Relaxed point defects in SnCNSF (Pnma)

Each is one defect in a periodic cell, named by the atoms that it adds and removes. Nearby atoms may have rearranged, and its site needn't be the most stable one. Unless it was free, the lattice is the bulk crystal's, which may come from another functional.

One F vacancy (C16F15N16S16Sn16, charge +1), loosely relaxed in r2SCAN+rVV10:
79
Lattice="7.599 -8.5847 0 7.599 8.5847 0 0 0 11.9052" pbc="T T T"
F 8.224 -5.366 0.303
F 8.217 -1.067 0.32
F 8.211 3.205 0.325
F 8.224 7.504 0.301
N 5.226 -5.377 0.47
N 5.195 -1.079 0.513
N 12.83 -1.052 0.471
N 5.192 3.244 0.509
Sn 8.631 -3.224 1.193
Sn 1.034 1.065 1.189
Sn 8.621 1.061 1.208
Sn 8.625 5.349 1.198
C 4.305 -1.078 1.289
C 11.96 -1.079 1.268
C 4.308 3.224 1.292
C 11.956 3.228 1.269
S 3.134 -1.08 2.397
S 10.808 -1.106 2.398
S 3.145 3.204 2.408
S 10.803 3.245 2.398
S 6.902 -5.275 3.584
S 6.957 -1.125 3.581
S 6.941 3.264 3.597
S 6.912 7.453 3.577
Sn 4.981 1.045 4.6
Sn 4.846 -3.322 4.686
Sn 12.464 -3.085 4.663
C 8.143 -1.119 4.672
Sn 12.465 1.095 4.688
C 8.133 3.24 4.682
C 8.003 -5.261 4.774
C 8.02 7.427 4.76
N 9.046 -1.114 5.433
N 9.039 3.221 5.439
N 8.832 -5.266 5.609
N 1.258 -1.167 5.589
F 12.02 -1.106 5.581
F 12.009 3.257 5.59
F 4.101 -0.55 5.826
F 4.018 2.544 5.863
F 10.828 1.071 6.24
F 10.881 -3.336 6.267
F 3.239 -3.133 6.283
N 6.429 1.06 6.275
N 6.179 -3.139 6.44
N 13.792 1.1 6.44
N 6.209 5.342 6.422
C 7.245 1.062 7.124
C 7.11 -7.501 7.184
C 7.066 -3.118 7.218
Sn 10.38 -1.02 7.176
Sn 10.371 3.152 7.185
C 7.087 5.297 7.209
Sn 10.252 -5.168 7.315
Sn 2.667 -1.273 7.311
S 8.315 -7.518 8.248
S 8.227 -3.083 8.338
S 8.336 1.061 8.318
S 8.242 5.241 8.335
S 4.416 1.08 9.443
S 4.453 -3.232 9.495
S 12.066 -3.194 9.499
S 12.044 1.076 9.497
C 3.294 -3.236 10.614
C 10.899 -3.215 10.612
C 3.285 1.069 10.596
C 10.885 1.067 10.618
Sn 6.619 -5.36 10.676
Sn 6.57 -1.06 10.712
Sn 14.218 -1.071 10.671
Sn 6.564 3.209 10.706
N 10.014 -3.228 11.394
N 2.429 1.058 11.411
N 10.002 1.061 11.402
N 10.014 5.341 11.402
F 7.037 -7.512 11.516
F 7.009 -3.216 11.559
F 6.98 1.07 11.617
F 7.013 5.358 11.553

One F vacancy (C16F15N16S16Sn16, charge -1), loosely relaxed in r2SCAN+rVV10:
79
Lattice="7.599 -8.5847 0 7.599 8.5847 0 0 0 11.9052" pbc="T T T"
F 8.2 -5.367 0.31
F 8.211 -1.08 0.318
F 8.209 3.228 0.319
F 8.197 7.515 0.31
N 5.198 -5.336 0.511
N 5.212 -1.077 0.503
N 12.792 -1.074 0.513
N 5.207 3.237 0.5
Sn 8.63 -3.226 1.228
Sn 0.995 1.065 1.228
Sn 8.601 1.066 1.221
Sn 8.629 5.364 1.224
C 4.319 -1.084 1.276
C 11.898 -1.076 1.286
C 4.317 3.235 1.275
C 11.901 3.232 1.281
S 3.147 -1.09 2.379
S 10.724 -1.078 2.386
S 3.148 3.226 2.382
S 10.725 3.213 2.38
S 6.96 -1.064 3.518
S 6.965 3.216 3.515
S 6.994 -5.396 3.562
S 6.994 7.561 3.559
C 8.181 -5.574 4.637
C 8.115 -1.079 4.637
C 8.12 3.218 4.633
C 8.176 7.697 4.644
Sn 12.357 1.067 4.748
Sn 4.814 -3.241 4.769
Sn 4.808 5.377 4.772
Sn 4.619 1.063 4.874
N 9.082 -5.71 5.39
N 8.993 -1.083 5.429
N 1.473 -0.79 5.408
N 8.998 3.211 5.425
F 4.472 -1.163 5.594
F 12.033 -1.029 5.644
F 4.482 3.296 5.607
F 12.037 3.171 5.651
F 3.194 -3.307 6.22
F 10.786 -3.133 6.218
F 10.766 1.075 6.253
N 6.206 -3.262 6.465
N 6.112 1.066 6.492
N 13.791 1.071 6.451
N 6.202 5.422 6.466
Sn 10.354 -1.15 7.141
Sn 2.859 -0.627 7.108
Sn 2.861 2.734 7.105
Sn 10.351 3.287 7.145
C 7.064 -7.52 7.242
C 7.087 -3.242 7.253
C 7.017 1.067 7.251
C 7.084 5.391 7.253
S 8.207 1.068 8.334
S 8.205 -7.527 8.389
S 8.257 -3.24 8.355
S 8.253 5.376 8.356
S 4.451 -3.2 9.515
S 12.045 -3.236 9.51
S 12.044 1.077 9.523
S 4.512 1.077 9.612
C 3.29 -3.22 10.63
C 10.894 -3.226 10.634
C 10.878 1.07 10.63
Sn 6.563 -5.344 10.692
Sn 6.591 -1.081 10.689
Sn 14.156 -1.085 10.697
C 3.295 1.071 10.663
Sn 6.588 3.24 10.686
N 10.006 -3.226 11.413
N 2.379 1.066 11.407
N 9.986 1.064 11.405
N 9.993 5.358 11.399
F 6.972 -7.509 11.606
F 6.993 -3.226 11.59
F 6.997 1.074 11.596
F 6.985 5.372 11.596

One N vacancy (C16F16N15S16Sn16, charge -3), relaxed in r2SCAN+rVV10:
79
Lattice="7.599 -8.5847 0 7.599 8.5847 0 0 0 11.9052" pbc="T T T"
F 8.486 7.339 0.093
F 8.418 -5.238 0.155
N 4.938 -1.068 0.397
F 8.061 -1.044 0.435
N 5.4 -5.644 0.469
N 4.935 3.228 0.503
F 8.158 3.182 0.5
N 13.078 -0.698 0.696
Sn 8.489 -3.142 1.181
Sn 8.61 1.062 1.2
C 12.094 3.079 1.216
Sn 8.595 5.278 1.2
C 4.227 -1.171 1.341
C 12.116 -0.907 1.355
C 4.18 3.352 1.409
S 10.863 -1.148 2.327
S 10.911 3.244 2.29
S 3.236 -1.237 2.595
S 3.141 3.452 2.629
S 6.953 3.096 3.475
S 6.844 -5.339 3.566
S 6.82 -1.008 3.551
S 7.175 7.72 3.597
Sn 12.363 1.142 4.534
C 8.041 -1.086 4.595
C 8.049 3.227 4.644
C 8.026 -5.556 4.684
C 8.305 7.638 4.737
Sn 4.862 -3.177 4.807
Sn 4.669 1.25 4.914
Sn 4.863 5.271 4.869
N 8.96 -1.146 5.333
F 11.831 3.224 5.449
N 8.882 -5.733 5.473
N 1.586 -1.003 5.528
F 11.993 -0.977 5.508
N 8.872 3.352 5.482
F 4.679 3.259 5.725
F 4.489 -1.103 5.847
F 10.592 1.112 6.024
F 10.817 -3.106 6.202
N 6.379 1.069 6.292
F 3.208 -3.265 6.375
N 13.485 1.25 6.391
N 6.187 -3.344 6.55
F 3.38 1.051 6.669
N 6.166 5.556 6.663
Sn 10.407 -1.112 6.997
C 6.787 -7.521 7.128
Sn 10.368 3.157 7.084
C 7.122 1.1 7.207
C 7.082 -3.208 7.314
Sn 2.86 -1.094 7.339
C 7.089 5.443 7.393
S 7.97 -7.765 8.192
Sn 2.576 2.657 8.197
S 8.236 -3.017 8.409
S 8.161 1.133 8.441
S 8.288 5.295 8.455
S 4.466 -3.26 9.533
S 11.978 -3.275 9.536
S 12.053 1.055 9.564
S 4.607 1.173 9.67
C 2.809 1.245 9.832
C 3.285 -3.393 10.621
C 10.825 -3.111 10.648
Sn 6.27 -0.865 10.582
C 10.823 1.05 10.592
Sn 6.247 3.071 10.634
Sn 6.779 -5.378 10.672
Sn 6.722 7.5 10.803
F 7.512 -7.519 11.262
N 9.876 1.041 11.302
N 9.946 -2.963 11.421
N 9.993 5.058 11.385
F 6.887 -3.299 11.635
F 6.891 1.086 11.72
Sn 2.166 1.102 11.843
F 6.851 5.452 11.842

One N vacancy (C16F16N15S16Sn16, charge +1), relaxed in r2SCAN+rVV10:
79
Lattice="7.599 -8.5847 0 7.599 8.5847 0 0 0 11.9052" pbc="T T T"
F 8.279 -1.088 0.249
F 8.273 3.234 0.242
F 8.183 -5.401 0.289
F 8.184 7.545 0.282
N 5.209 -5.311 0.474
N 5.317 -1.142 0.515
N 12.811 -1.102 0.48
N 5.305 3.296 0.515
Sn 8.665 -3.262 1.187
C 4.387 -1.068 1.241
C 11.914 -1.103 1.249
Sn 8.645 1.074 1.19
C 4.376 3.208 1.24
C 11.914 3.26 1.245
Sn 8.661 5.4 1.179
Sn 8.379 -7.509 1.301
S 3.139 -0.941 2.252
S 3.132 3.071 2.255
S 10.738 -1.101 2.352
S 10.741 3.247 2.351
S 6.99 -1.077 3.529
S 6.982 3.236 3.529
S 6.963 -5.292 3.568
S 6.974 7.442 3.579
C 8.123 -5.33 4.683
Sn 4.833 -3.216 4.721
C 8.138 -1.082 4.659
Sn 12.42 1.075 4.712
C 8.133 3.228 4.656
Sn 4.834 5.372 4.711
C 8.143 7.48 4.684
Sn 4.877 1.069 4.752
N 9.009 3.215 5.447
N 9.008 -5.364 5.463
N 1.44 -1.068 5.452
N 9.013 -1.085 5.452
F 4.444 -1.067 5.642
F 11.999 -1.085 5.578
F 4.41 3.214 5.583
F 11.992 3.239 5.568
F 10.826 1.075 6.245
F 3.215 -3.187 6.275
F 10.812 -3.249 6.264
F 3.228 1.071 6.276
N 6.222 -3.237 6.425
N 13.793 1.089 6.424
N 6.199 5.362 6.431
N 6.205 1.102 6.502
Sn 10.419 -5.352 7.121
Sn 2.818 -1.082 7.134
Sn 10.405 -1.065 7.146
Sn 10.399 3.211 7.144
C 7.068 -7.504 7.217
C 7.104 -3.228 7.209
C 7.124 1.089 7.244
C 7.09 5.362 7.206
S 8.221 -7.512 8.341
S 8.268 -3.223 8.327
S 8.329 1.077 8.316
S 8.26 5.364 8.317
S 4.488 -3.201 9.477
S 12.082 -3.219 9.48
S 12.069 1.085 9.48
S 3.595 1.027 10.518
Sn 6.544 -5.36 10.632
C 10.928 -3.259 10.603
C 3.33 -3.182 10.597
Sn 14.141 -1.071 10.633
C 10.918 1.075 10.609
Sn 6.694 -1.128 10.683
Sn 6.682 3.275 10.686
N 10.048 -3.302 11.39
N 10.04 1.064 11.397
N 10.046 5.422 11.381
F 6.949 -7.509 11.542
F 7.068 -3.198 11.491
F 7.06 5.345 11.486
C 2.491 1.065 11.558
F 6.994 1.072 11.557

One N vacancy (C16F16N15S16Sn16, charge -1, atomic moments summing to 1 μB), loosely relaxed in r2SCAN+rVV10:
79
Lattice="7.599 -8.5847 0 7.599 8.5847 0 0 0 11.9052" pbc="T T T"
F 8.296 -5.28 0.171
F 8.267 7.432 0.224
F 8.103 -1.013 0.274
F 8.144 3.176 0.252
N 5.298 -5.395 0.498
N 12.88 -1.011 0.475
N 5.183 -1.203 0.616
N 5.231 3.436 0.618
Sn 1.459 1.082 0.883
Sn 8.503 -3.117 1.079
Sn 8.525 5.299 1.114
C 11.984 -1.028 1.245
Sn 8.593 1.056 1.152
C 11.993 3.194 1.259
C 4.286 -1.221 1.385
C 4.324 3.396 1.377
S 10.802 -1.059 2.341
S 10.802 3.203 2.344
S 3.114 -1.241 2.482
S 3.136 3.348 2.458
S 7.03 -5.403 3.574
S 6.946 -1.029 3.571
S 6.941 3.182 3.576
S 7.012 7.537 3.574
C 8.157 -5.397 4.723
Sn 4.856 -3.239 4.75
C 8.124 -1.061 4.669
Sn 4.805 1.066 4.741
Sn 12.471 1.068 4.728
C 8.119 3.182 4.674
Sn 4.848 5.366 4.746
C 8.148 7.524 4.714
N 9.023 -1.094 5.434
N 9.02 3.184 5.436
N 9.028 -5.405 5.522
N 1.43 -1.056 5.503
F 4.417 -1.084 5.638
F 12.039 -1.076 5.647
F 4.417 3.211 5.638
F 12.042 3.204 5.644
F 3.21 -3.242 6.252
F 10.819 -3.218 6.275
F 3.242 1.065 6.347
F 10.814 1.065 6.256
N 6.205 1.074 6.435
N 6.204 -3.213 6.488
N 13.828 1.07 6.463
N 6.212 5.353 6.474
C 7.134 -7.514 7.223
Sn 10.415 -5.378 7.223
C 7.108 -3.209 7.249
Sn 2.813 -1.076 7.213
Sn 10.393 -1.075 7.156
C 7.08 1.068 7.228
Sn 10.395 3.2 7.152
C 7.11 5.336 7.241
S 8.315 -7.513 8.321
S 8.278 5.308 8.348
S 8.276 -3.186 8.354
S 8.232 1.06 8.354
S 4.422 -3.237 9.47
S 12.037 -3.172 9.476
S 12.03 1.075 9.477
S 4.074 1.052 10.082
Sn 6.637 -5.366 10.646
C 3.279 -3.276 10.603
C 10.873 -3.114 10.586
Sn 14.25 -1.017 10.646
Sn 6.238 -0.89 10.645
C 10.844 1.054 10.563
Sn 6.344 3.157 10.676
C 2.746 1.016 11.062
N 9.939 1.036 11.322
F 7.126 -7.507 11.428
N 9.991 -3.056 11.367
N 10.019 5.268 11.411
F 7.001 5.352 11.443
F 6.962 -3.213 11.458
F 6.851 1.087 11.655

One N vacancy (C16F16N15S16Sn16, charge -2, atomic moments summing to 0.5 μB), loosely relaxed in r2SCAN+rVV10:
79
Lattice="7.599 -8.5847 0 7.599 8.5847 0 0 0 11.9052" pbc="T T T"
F 8.192 -5.249 0.276
F 8.131 -1.013 0.253
F 8.162 3.216 0.279
N 5.244 -5.385 0.389
Sn 1.604 1.283 0.538
N 5.23 -1.177 0.626
N 12.962 -0.948 0.623
N 5.203 3.394 0.639
Sn 8.554 5.381 1.061
Sn 8.487 -3.12 1.227
Sn 8.613 1.163 1.161
C 11.964 3.218 1.178
C 11.999 -1.023 1.307
C 4.328 -1.241 1.393
C 4.274 3.415 1.372
S 10.744 -1.091 2.314
S 10.8 3.246 2.292
S 3.054 3.417 2.425
S 3.139 -1.287 2.463
S 7.021 3.171 3.45
S 7.101 7.612 3.51
S 6.974 -5.412 3.563
S 6.953 -0.981 3.555
Sn 12.474 1.063 4.575
C 8.138 3.168 4.604
Sn 4.94 -3.29 4.705
C 8.119 -1.043 4.662
C 8.219 7.545 4.659
C 8.079 -5.486 4.778
Sn 4.778 5.207 4.845
Sn 4.655 1.202 4.906
N 9.002 -1.095 5.443
N 8.991 3.172 5.422
N 1.483 -1.095 5.467
F 12.017 -1.029 5.506
F 12.038 3.182 5.55
N 8.864 -5.55 5.651
F 4.456 -1.17 5.669
F 4.642 3.214 5.703
F 3.221 -3.31 6.217
F 10.799 1.087 6.168
F 10.833 -3.136 6.276
N 13.799 1.028 6.317
N 6.259 0.994 6.408
N 6.259 -3.301 6.471
F 3.317 0.925 6.547
N 6.174 5.466 6.551
C 7.049 -7.663 7.127
Sn 10.477 -1.124 7.07
Sn 10.415 3.137 7.082
Sn 2.866 -1.194 7.164
C 7.094 1.049 7.238
C 7.123 -3.184 7.268
C 7.074 5.37 7.311
S 8.12 -7.798 8.326
S 8.24 -3.02 8.415
S 8.217 1.107 8.393
Sn 2.682 2.799 8.426
S 8.252 5.26 8.402
S 4.502 -3.311 9.462
S 11.913 -3.34 9.512
S 12.075 1.162 9.501
S 4.132 1.281 10.013
C 2.551 1.825 10.51
Sn 6.649 -5.36 10.594
C 3.331 -3.356 10.566
C 10.863 1.15 10.56
C 10.813 -3.183 10.683
Sn 14.188 -1.056 10.669
Sn 6.422 -1.017 10.727
Sn 6.323 3.111 10.666
N 9.935 1.134 11.292
N 10.046 5.189 11.346
F 7.159 -7.474 11.399
F 6.966 -3.169 11.498
N 9.976 -3.062 11.503
F 6.929 5.399 11.5
F 6.869 1.111 11.673
F 8.403 7.432 11.831

One C vacancy (C15F16N16S16Sn16, charge -2), loosely relaxed in r2SCAN+rVV10:
79
Lattice="7.599 -8.5847 0 7.599 8.5847 0 0 0 11.9052" pbc="T T T"
F 8.471 -5.254 0.128
F 8.477 7.399 0.118
N 4.83 -1.076 0.349
F 8.076 -1.024 0.428
Sn 1.931 1.077 0.369
N 4.818 3.241 0.353
F 8.077 3.173 0.431
N 5.417 -5.579 0.59
N 13.016 -0.834 0.586
Sn 8.504 -3.056 1.121
Sn 8.514 1.073 1.144
Sn 8.513 5.203 1.127
C 4.164 -1.207 1.321
C 12.094 -0.939 1.319
C 12.092 3.089 1.322
C 4.155 3.359 1.328
S 10.885 -1.058 2.376
S 10.879 3.186 2.378
S 3.248 -1.344 2.628
S 3.238 3.479 2.636
S 7.031 -5.407 3.609
S 6.889 -1.033 3.638
S 6.891 3.193 3.635
S 7.03 7.58 3.594
C 8.11 -1.065 4.688
Sn 12.456 1.074 4.714
C 8.109 3.204 4.688
C 8.15 -5.396 4.761
Sn 4.853 -3.203 4.842
Sn 4.742 1.081 4.766
Sn 4.855 5.356 4.847
C 8.142 7.538 4.753
N 9.034 -1.095 5.424
N 9.031 3.214 5.427
N 9.012 -5.399 5.571
N 1.396 -1.073 5.572
F 4.381 -1.066 5.69
F 12.034 -1.047 5.674
F 4.399 3.212 5.713
F 12.04 3.197 5.678
F 10.774 1.074 6.242
F 3.202 -3.251 6.319
F 10.811 -3.187 6.326
F 3.179 1.071 6.345
N 6.196 1.073 6.411
N 13.791 1.079 6.452
N 6.169 -3.149 6.623
N 6.181 5.353 6.622
C 7.114 -7.513 7.19
Sn 10.401 -1.078 7.174
C 7.058 1.073 7.217
Sn 10.404 3.211 7.172
C 7.102 -3.183 7.349
Sn 2.776 -1.016 7.297
Sn 2.773 3.132 7.318
C 7.108 5.347 7.356
S 8.292 -7.518 8.306
S 8.309 -3.197 8.411
S 8.182 1.073 8.369
S 8.309 5.322 8.424
S 4.4 -3.228 9.498
S 11.999 -3.202 9.497
S 12.005 1.079 9.551
S 4.132 1.079 9.726
N 2.63 1.078 10.365
Sn 5.995 -0.776 10.462
Sn 5.991 2.931 10.468
C 3.245 -3.394 10.61
C 10.84 -3.048 10.609
C 10.772 1.074 10.583
Sn 6.761 -5.373 10.736
Sn 6.76 7.524 10.732
N 9.828 1.069 11.296
F 7.403 -7.512 11.428
N 9.969 -2.909 11.389
N 9.974 5.04 11.391
F 6.906 -3.297 11.629
F 6.904 5.449 11.641
F 6.772 1.077 11.686

One C vacancy (C15F16N16S16Sn16, charge -1, atomic moments summing to 0.6 μB), loosely relaxed in r2SCAN+rVV10:
79
Lattice="7.599 -8.5847 0 7.599 8.5847 0 0 0 11.9052" pbc="T T T"
F 8.366 7.407 0.099
F 8.359 -5.363 0.194
F 8.131 3.204 0.258
F 8.15 -1.044 0.411
N 5.314 -5.478 0.54
N 4.986 -1.085 0.511
N 12.921 -0.999 0.497
N 5.196 3.404 0.615
Sn 1.541 1.057 0.737
Sn 8.508 -3.094 1.135
Sn 8.582 5.304 1.137
Sn 8.566 0.957 1.165
C 12.021 -1.022 1.263
C 11.995 3.165 1.281
C 4.183 -1.182 1.375
C 4.32 3.377 1.41
S 10.785 3.226 2.347
S 10.841 -1.056 2.359
S 3.163 3.332 2.517
S 3.116 -1.294 2.576
S 7.03 -5.423 3.584
S 6.922 -1.028 3.591
S 6.95 3.204 3.588
S 6.994 7.551 3.559
C 8.147 -5.407 4.742
C 8.117 -1.061 4.671
Sn 12.453 1.069 4.724
C 8.123 3.201 4.692
C 8.127 7.532 4.7
Sn 4.863 -3.237 4.778
Sn 4.8 1.083 4.764
Sn 4.823 5.341 4.796
N 9.02 -1.091 5.431
N 9.017 -5.414 5.543
N 1.41 -1.055 5.488
N 9.019 3.202 5.461
F 4.409 -1.076 5.656
F 12.021 -1.072 5.656
F 4.401 3.206 5.673
F 12.041 3.205 5.656
F 3.204 -3.241 6.266
F 10.804 -3.211 6.316
F 3.218 1.062 6.347
F 10.801 1.076 6.261
N 6.199 -3.192 6.525
N 6.202 1.085 6.453
N 13.807 1.061 6.45
N 6.197 5.355 6.521
C 7.111 -7.525 7.21
Sn 2.784 -1.065 7.195
Sn 10.38 -1.075 7.17
C 7.08 1.092 7.243
Sn 10.404 3.198 7.165
Sn 10.376 -5.416 7.268
C 7.107 -3.204 7.282
C 7.097 5.339 7.285
S 8.276 -7.513 8.326
S 8.275 -3.187 8.387
S 8.231 1.088 8.368
S 8.273 5.311 8.384
S 4.45 -3.217 9.495
S 12.017 -3.183 9.494
S 12.033 1.072 9.524
S 3.868 1.012 9.932
Sn 5.963 -0.688 10.522
C 3.295 -3.315 10.61
C 10.857 -3.123 10.611
Sn 14.231 -1.002 10.626
C 10.829 1.031 10.592
Sn 6.677 -5.32 10.704
Sn 6.437 3.252 10.746
N 2.526 1.187 10.78
N 9.91 1.007 11.333
F 7.194 -7.554 11.439
N 9.979 -3.071 11.396
N 10.026 5.178 11.403
F 6.981 5.347 11.472
F 6.957 -3.298 11.587
F 6.807 1.084 11.686

One Sn vacancy (C16F16N16S16Sn15, charge -2), loosely relaxed in r2SCAN+rVV10:
79
Lattice="7.599 -8.5847 0 7.599 8.5847 0 0 0 11.9052" pbc="T T T"
F 8.233 -1.02 0.306
F 8.234 3.171 0.306
F 8.153 -5.296 0.541
N 5.169 -5.231 0.486
N 12.771 -1.193 0.498
N 5.183 -1.016 0.481
N 5.181 3.177 0.484
F 8.159 7.442 0.523
Sn 8.608 -3.298 1.238
Sn 8.61 1.073 1.163
Sn 8.61 5.445 1.234
C 4.324 -1.081 1.293
C 11.92 -1.121 1.311
C 4.32 3.227 1.294
C 11.924 3.272 1.305
S 3.203 -1.146 2.438
S 10.79 3.194 2.448
S 3.194 3.278 2.435
S 10.782 -1.052 2.451
S 6.955 -5.383 3.6
S 6.912 -1.058 3.581
S 6.909 3.218 3.579
S 6.949 7.538 3.6
C 8.118 -5.374 4.709
Sn 4.831 -3.22 4.748
C 8.098 -1.087 4.669
Sn 4.787 1.075 4.693
Sn 12.398 1.075 4.69
C 8.097 3.227 4.666
C 8.12 7.516 4.702
Sn 4.823 5.368 4.751
N 9.005 -1.118 5.426
N 9.003 3.237 5.424
N 9.011 -5.366 5.483
N 1.421 -1.089 5.47
F 11.997 -1.071 5.638
F 11.996 3.217 5.635
F 4.419 -1.06 5.661
F 4.416 3.206 5.662
F 3.175 1.071 6.235
F 10.752 1.072 6.222
F 3.209 -3.218 6.279
F 10.812 -3.226 6.293
N 6.262 1.086 6.338
N 13.747 1.082 6.407
N 6.197 -3.207 6.481
N 6.198 5.365 6.477
C 7.06 -7.512 7.157
Sn 10.39 -5.408 7.208
C 7.099 -3.219 7.245
Sn 10.382 -1.082 7.161
Sn 2.794 -1.046 7.202
C 7.11 1.078 7.157
Sn 10.382 3.219 7.158
C 7.099 5.367 7.242
S 8.228 -7.518 8.266
S 8.28 -3.23 8.339
S 8.239 1.07 8.306
S 8.279 5.367 8.336
S 4.608 1.073 9.385
S 11.998 1.081 9.422
S 4.425 -3.228 9.511
S 12.022 -3.2 9.514
C 3.197 1.087 10.241
C 10.864 -3.253 10.63
C 3.267 -3.19 10.629
C 10.884 1.074 10.582
Sn 6.571 -1.089 10.697
Sn 6.573 3.244 10.7
N 2.159 1.101 10.797
Sn 6.774 -5.572 10.889
Sn 14.362 -0.863 10.885
N 9.984 -3.295 11.417
N 10.037 1.068 11.405
N 9.987 5.421 11.417
F 7.015 -3.17 11.625
F 7.007 1.075 11.551
F 7.009 5.317 11.625
F 6.67 -7.511 11.793

One interstitial F atom (C16F17N16S16Sn16, charge +1), loosely relaxed in r2SCAN+rVV10:
81
Lattice="7.599 -8.5847 0 7.599 8.5847 0 0 0 11.9052" pbc="T T T"
F 8.13 -5.531 0.132
F 8.104 -1.204 0.243
F 8.178 7.489 0.238
F 8.2 3.145 0.275
N 5.19 -1.17 0.382
N 5.235 3.183 0.418
N 12.757 -1.294 0.487
N 5.185 -5.293 0.808
Sn 8.645 -3.312 1.105
Sn 8.641 5.27 1.132
C 4.3 -1.154 1.158
C 11.849 -1.213 1.237
Sn 1.071 0.939 1.207
Sn 8.474 0.921 1.227
C 4.321 3.191 1.166
C 11.84 3.135 1.513
S 3.123 3.199 2.247
S 3.128 -1.142 2.266
S 10.652 -1.128 2.315
S 10.644 2.997 2.553
S 7.002 3.351 3.409
S 7.126 7.396 3.398
S 7.127 -5.416 3.491
S 7.158 -1.171 3.486
Sn 5.053 1.003 4.475
C 8.254 -5.438 4.637
C 8.286 -1.1 4.64
C 8.125 3.288 4.561
C 8.214 7.543 4.578
Sn 4.868 -3.153 4.653
Sn 4.838 5.352 4.736
Sn 12.577 1.116 4.974
F 4.499 -1.062 5.309
N 9.146 -1.049 5.444
N 1.421 -0.903 5.427
N 8.989 3.22 5.361
N 9.101 -5.451 5.458
F 4.484 3.273 5.463
F 12.09 3.246 5.623
F 12.211 -0.981 5.767
F 3.531 1.072 6.034
F 3.201 -3.25 6.051
N 6.382 1.033 6.203
F 10.906 -3.127 6.296
F 10.855 1.148 6.269
N 6.207 -3.096 6.401
N 6.294 5.333 6.385
N 13.75 1.459 6.999
Sn 10.371 3.353 7.046
C 7.124 -3.035 7.143
Sn 2.82 -0.831 7.109
C 7.172 1.052 7.08
Sn 2.936 2.974 7.092
Sn 10.478 -1.122 7.192
C 7.145 5.428 7.196
F 1.713 0.95 7.63
C 6.783 -6.724 7.9
S 8.311 -2.967 8.231
S 8.219 1.077 8.303
S 8.279 5.531 8.34
S 7.763 -6.258 9.14
S 12.136 -3.232 9.471
S 4.535 1.026 9.507
S 4.739 -3.717 9.581
S 12.051 1.348 9.72
C 10.936 -3.27 10.55
Sn 6.551 -1.051 10.547
C 3.461 -3.564 10.586
C 3.317 0.984 10.573
Sn 6.605 3.158 10.592
Sn 14.112 -1.186 10.672
C 10.844 1.129 10.775
Sn 6.292 -5.518 11.009
N 10.099 5.179 11.247
N 10.022 -3.303 11.295
N 2.398 0.95 11.312
F 6.97 -3.527 11.407
N 9.914 0.906 11.457
F 6.978 0.978 11.493
F 7.052 5.344 11.484
F 6.687 -7.479 11.803

One interstitial F atom (C16F17N16S16Sn16, charge -1), loosely relaxed in r2SCAN+rVV10:
81
Lattice="7.599 -8.5847 0 7.599 8.5847 0 0 0 11.9052" pbc="T T T"
F 8.235 -5.347 0.275
F 8.233 -1.093 0.275
N 12.634 -0.97 0.309
N 5.028 3.136 0.302
N 5.186 -5.357 0.544
N 5.186 -1.062 0.54
F 7.981 3.206 0.497
F 7.991 7.522 0.494
Sn 8.645 -3.226 1.161
C 11.857 -1.035 1.192
Sn 8.586 1.043 1.21
Sn 0.99 1.09 1.21
C 4.255 3.189 1.189
C 4.288 -1.032 1.308
C 11.884 3.181 1.309
Sn 8.277 5.359 1.376
F 6.125 5.372 2.164
S 10.813 -1.111 2.416
S 3.118 -0.995 2.409
S 10.713 3.128 2.408
S 3.216 3.253 2.416
S 6.921 -5.289 3.562
S 6.92 -1.142 3.561
S 6.977 2.95 3.648
S 6.979 7.796 3.65
Sn 5.134 5.368 4.163
C 8.107 -1.087 4.65
C 8.106 -5.354 4.651
Sn 4.737 -3.219 4.815
Sn 4.767 1.063 4.821
Sn 12.363 1.087 4.825
C 8.14 3.053 4.758
C 8.147 7.676 4.754
N 9.005 -5.418 5.414
N 9.006 -1.032 5.413
N 1.444 -1.023 5.511
N 9.035 3.15 5.519
F 11.996 -1.017 5.592
F 4.394 3.167 5.586
F 4.394 -1.113 5.751
F 11.988 3.261 5.75
N 6.56 5.38 5.96
F 10.68 -3.221 6.23
F 3.147 -3.219 6.386
F 3.198 1.041 6.372
F 10.797 1.104 6.377
N 6.197 -3.213 6.451
N 6.17 1.075 6.517
N 13.769 1.09 6.519
C 7.219 5.371 6.938
Sn 10.438 -5.228 7.087
Sn 10.44 -1.216 7.088
C 7.065 -7.471 7.29
C 7.051 -3.22 7.265
Sn 2.768 -1.064 7.279
C 7.064 1.036 7.288
Sn 10.367 3.205 7.281
S 8.128 5.363 8.272
S 8.238 -7.446 8.391
S 8.181 -3.228 8.411
S 8.237 0.994 8.388
S 12.126 -3.217 9.496
S 4.425 1.078 9.529
S 12.023 1.073 9.53
S 4.376 -3.214 9.637
C 10.918 -3.221 10.565
C 3.242 1.006 10.619
C 10.839 1.129 10.622
Sn 6.51 -5.341 10.704
C 3.118 -3.228 10.672
Sn 6.512 -1.092 10.7
Sn 14.181 -1.042 10.673
Sn 6.582 3.199 10.672
N 10.007 -3.227 11.316
N 2.335 0.936 11.373
N 9.933 1.184 11.378
N 9.774 5.342 11.38
F 6.94 5.366 11.528
F 6.967 -7.481 11.601
F 6.97 -3.22 11.614
F 6.966 1.041 11.597
